Relaxed structures from a DFT study of interstitial O in amorphous In-Zn oxide (In:Zn = 2:1)

They can include metastable forms and reference structures, such as a clean host or a free molecule. Learned potentials proposed many of the starting structures, and made any amorphous part.

A periodic cell (In48O97Zn24, charge -2), relaxed in HSE06:
169
Lattice="13.0018 0 0 0 13.0018 0 0 0 13.0018" pbc="T T T"
O 3.942 3.995 0.059
O 6.851 5.285 0.084
O 4.393 11.32 0.055
O 6.793 12.924 0.08
In 8.858 4.761 0.305
O 4.654 7.452 0.346
Zn 12.503 3.875 0.618
Zn 2.612 2.805 0.725
O 7.675 2.912 0.967
O 2.254 6.217 1.104
In 5.627 3.432 1.189
O 9.696 12.163 1.3
O 4.301 1.656 1.366
Zn 6.038 6.449 1.36
Zn 0.373 6.76 1.367
In 2.95 8.257 1.461
O 10.937 3.086 1.58
O 12.074 10.581 1.639
Zn 10.034 10.262 1.65
O 0.07 0.765 1.781
In 10.751 1.082 1.766
O 12.378 5.294 1.837
In 7.721 12.481 1.93
O 4.735 9.526 2
Zn 4.502 11.419 2.157
O 9.25 5.163 2.297
O 0.984 8.345 2.407
O 5.006 5.087 2.468
O 7.088 7.54 2.536
O 10.306 8.632 2.647
O 2.196 3.098 2.653
O 2.972 12.37 2.707
O 8.716 1.173 2.768
Zn 12.592 12.183 2.824
In 2.884 5.281 2.893
In 8.316 3.281 3.082
O 5.981 12.362 3.077
Zn 0.512 2.032 3.225
In 12.26 9.176 3.188
In 3.31 1.379 3.28
O 6.234 2.892 3.268
In 11.188 4.532 3.279
O 3.535 7.404 3.314
In 8.988 7.04 3.36
In 5.436 8.216 3.601
O 11.282 0.4 3.713
O 8.491 11.269 3.673
O 1.128 5.968 3.982
Zn 6.059 1.204 4.098
O 0.243 10.91 4.07
In 9.372 0.012 4.441
O 1.542 0.837 4.497
O 9.923 3.207 4.484
O 12.688 3.307 4.459
In 5.658 4.593 4.485
O 7.73 4.824 4.502
In 1.8 7.883 4.475
In 2.195 11.722 4.497
O 10.489 6.01 4.689
O 2.732 9.758 4.719
O 3.367 4.861 4.918
O 4.399 1.564 4.998
O 8.684 8.258 5.016
In 6.523 11.446 5.011
O 12.731 8.411 5.082
O 5.682 6.781 5.206
Zn 9.29 10.037 5.234
O 7.369 0.494 5.29
O 5.834 9.415 5.279
In 1.218 4.543 5.436
O 4.483 11.801 5.748
In 11.363 2.359 5.814
Zn 11.53 7.076 5.948
O 10.935 10.929 5.928
In 9.182 4.668 5.985
In 12.936 10.314 6.116
O 9.905 0.903 6.24
In 7.18 7.782 6.296
In 4.001 9.803 6.33
O 8.021 11.023 6.36
O 5.332 4.367 6.531
In 4.133 6.117 6.514
O 2.851 7.801 6.452
O 1.401 11.804 6.506
Zn 4.457 0.549 6.644
In 1.385 0.911 6.59
O 1.607 3.004 6.707
O 0.148 5.936 6.769
O 10.894 3.972 7.061
In 7.953 1.079 7.201
O 8.087 6.035 7.208
O 12.375 1.036 7.262
In 10.888 12.403 7.387
O 8.134 3.159 7.548
O 10.702 7.58 7.63
O 0.367 9.159 7.768
O 6.015 0.446 7.923
In 1.317 7.311 7.863
O 2.996 1.064 8.005
In 6.533 4.685 8.086
O 2.771 5.473 8.096
O 7.781 8.717 8.087
Zn 8.069 10.781 8.213
O 5.33 6.946 8.315
O 4.667 10.127 8.275
In 2.78 3.352 8.376
In 12.097 5.071 8.404
O 9.029 12.579 8.367
In 9.011 6.983 8.902
O 11.602 11.124 8.87
In 11.705 8.818 9.007
Zn 5.447 11.805 9.01
Zn 12.534 1.922 9.087
O 4.94 3.448 9.062
O 0.397 3.648 9.211
In 6.173 8.747 9.444
In 9.115 3.566 9.535
O 2.457 8.068 9.514
In 5.8 1.686 9.637
O 10.346 5.316 9.561
O 12.813 6.813 9.602
In 3.757 6.442 9.685
Zn 3.335 9.784 9.688
O 10.688 2.064 9.751
O 7.636 5.028 9.764
O 6.966 10.861 9.834
Zn 9.441 0.578 9.915
O 7.828 1.826 9.985
In 2.635 0.621 10.102
In 0.222 11.452 10.064
O 0.495 0.565 10.18
O 2.333 11.349 10.188
O 10.235 8.087 10.329
O 4.696 0.043 10.39
O 2.721 2.764 10.407
O 7.511 7.634 10.653
O 12.942 9.441 10.692
O 4.729 9.081 10.899
Zn 1.072 4.03 11.06
O 4.879 5.556 11.067
Zn 4.38 3.636 11.153
O 2.133 5.805 11.178
In 1.153 7.67 11.163
Zn 6.758 5.922 11.261
In 11.255 6.301 11.313
O 8.879 12.844 11.55
Zn 7.46 11.504 11.647
Zn 11.048 2.659 11.655
O 5.705 2.182 11.803
O 9.221 3.339 11.796
O 12.062 4.388 11.751
In 8.935 8.512 11.962
In 7.801 1.736 12.198
O 2.566 0.33 12.299
In 2.433 11.172 12.339
O 0.305 11.624 12.27
Zn 10.371 12.08 12.466
O 11.316 0.898 12.581
Zn 3.554 5.87 12.647
O 9.602 6.589 12.566
O 12.607 7.505 12.626
O 10.344 10.053 12.564
In 4.738 0.433 12.673
In 0.438 0.737 12.674
O 7.431 9.848 12.717
O 0.936 2.798 12.771
O 1.981 9.174 12.755
In 12.456 9.664 12.778
In 5.413 9.354 12.861
